Relaxed point defects in KNdTe2 (R-3m)

Each is one defect in a periodic cell, named by the atoms that it adds and removes. Nearby atoms may have rearranged, and its site needn't be the most stable one. Unless it was free, the lattice is the bulk crystal's, which may come from another functional.

One interstitial Te atom (K12Nd12Te25, charge -1, atomic moments summing to 0.6 μB), loosely relaxed in r2SCAN:
49
Lattice="-9.2291 2.6642 -8.19 -2.3073 -9.3247 -8.19 -11.5364 1.3321 8.19" pbc="T T T"
Nd -11.51 -4.089 -11.998
Te -6.857 -6.652 -10.422
Te -13.864 -2.683 -10.398
Te -9.188 -2.613 -10.422
Te -11.682 -6.743 -10.323
K -18.481 -5.203 -8.273
K -9.193 -5.312 -8.158
K -23.007 -5.293 -8.132
K -13.909 -5.283 -8.116
K -16.166 -1.338 -8.108
K -11.489 -1.317 -8.114
Te -9.195 -7.959 -5.868
Te -11.489 -3.986 -5.87
Te -6.818 -3.939 -5.882
Te -13.856 -0.006 -5.85
Te -4.551 -7.989 -5.81
Te -16.193 -4.024 -5.839
Te -9.191 0.053 -5.812
Te -20.781 -4 -5.733
Nd -16.205 -6.831 -4.211
Nd -6.877 -6.616 -4.17
Nd -9.168 -2.648 -4.174
Nd -11.527 1.335 -4.15
Nd -13.852 -2.728 -4.133
Nd -16.211 1.357 -4.133
Nd -11.491 -6.634 -4.013
Nd -18.498 -2.687 -4.047
Nd -4.667 -2.693 -3.883
Nd -6.99 1.404 -3.81
Te -13.869 -5.352 -2.354
Te -9.117 -5.262 -2.356
Te -11.442 -1.419 -2.435
Te -16.141 -1.324 -2.377
Te -18.49 2.652 -2.354
Te -13.873 2.788 -2.435
Te -6.951 -1.343 -2.206
Te -2.295 -1.324 -2.122
K -13.627 0.125 -0.683
K -11.436 -4.081 -0.084
K -16.076 -3.969 -0.006
K -18.391 0.047 -0.005
K -9.229 -0.074 0.075
K -4.577 0.03 0.075
Te -13.643 -3.267 2.33
Te -14.332 -0.286 2.27
Te -11.277 1.487 2.328
Te -16.568 1.8 2.335
Te -9.274 -2.684 2.353
Nd -11.712 -1.291 3.977
